Relaxed crystal structures

LiTlTe (P4/nmm), relaxed in HSE06+D3:
{"group": "P4/nmm", "origin": 2, "cell": {"a": 4.681, "c": 7.177}, "sites": [["Li", "2a", 0.75, 0.25, 0], ["Tl", "2c", 0.25, 0.25, 0.3336], ["Te", "2c", 0.25, 0.25, 0.7948]]}

NaTlTe (P4/nmm), relaxed in HSE06+D3:
{"group": "P4/nmm", "origin": 2, "cell": {"a": 4.939, "c": 7.332}, "sites": [["Na", "2a", 0.75, 0.25, 0], ["Tl", "2c", 0.25, 0.25, 0.3328], ["Te", "2c", 0.25, 0.25, 0.7543]]}

NaCuTe (P4/nmm), relaxed in HSE06+D3:
{"group": "P4/nmm", "origin": 2, "cell": {"a": 4.268, "c": 6.871}, "sites": [["Na", "2c", 0.25, 0.25, 0.3267], ["Cu", "2a", 0.75, 0.25, 0], ["Te", "2c", 0.25, 0.25, 0.768]]}

RbKTe (P4/nmm), relaxed in HSE06+D3:
{"group": "P4/nmm", "origin": 2, "cell": {"a": 5.209, "c": 8.975}, "sites": [["Rb", "2c", 0.25, 0.25, 0.3623], ["K", "2a", 0.75, 0.25, 0], ["Te", "2c", 0.25, 0.25, 0.7572]]}

CsKTe (P4/nmm), relaxed in HSE06+D3:
{"group": "P4/nmm", "origin": 2, "cell": {"a": 5.381, "c": 9.056}, "sites": [["Cs", "2c", 0.25, 0.25, 0.358], ["K", "2a", 0.75, 0.25, 0], ["Te", "2c", 0.25, 0.25, 0.7684]]}

ThOTe (P4/nmm), relaxed in HSE06+D3:
{"group": "P4/nmm", "origin": 2, "cell": {"a": 4.083, "c": 7.414}, "sites": [["Th", "2c", 0.25, 0.25, 0.1718], ["O", "2a", 0.75, 0.25, 0], ["Te", "2c", 0.25, 0.25, 0.6313]]}

RbNaTe (P4/nmm), relaxed in HSE06+D3:
{"group": "P4/nmm", "origin": 2, "cell": {"a": 5.023, "c": 8.158}, "sites": [["Rb", "2c", 0.25, 0.25, 0.3452], ["Na", "2a", 0.75, 0.25, 0], ["Te", "2c", 0.25, 0.25, 0.784]]}

RbLiTe (P4/nmm), relaxed in HSE06+D3:
{"group": "P4/nmm", "origin": 2, "cell": {"a": 4.797, "c": 7.69}, "sites": [["Rb", "2c", 0.25, 0.25, 0.3391], ["Li", "2a", 0.75, 0.25, 0], ["Te", "2c", 0.25, 0.25, 0.812]]}
